Relaxed structures: AgIn with Zn on 2 of 10 Ag sites and Bi on 2 of 10 In sites

The cell and atoms relaxed within their starting symmetry. The learned potential PET-MAD chose the sites of any additives.

The crystal (Ag4BiIn4Zn), relaxed in r2SCAN:
{"group": "C2/m", "cell": {"a": 16.116, "b": 4.605, "c": 5.872, "beta": 92.95}, "sites": [["Ag", "4i", 0.1348, 0.5, 0.0132], ["Ag", "4i", 0.1713, 0, 0.7362], ["Bi", "2a", 0, 0, 0], ["In", "4i", 0.1007, 0.5, 0.493], ["In", "4i", 0.209, 0, 0.2475], ["Zn", "2c", 0, 0, 0.5]]}
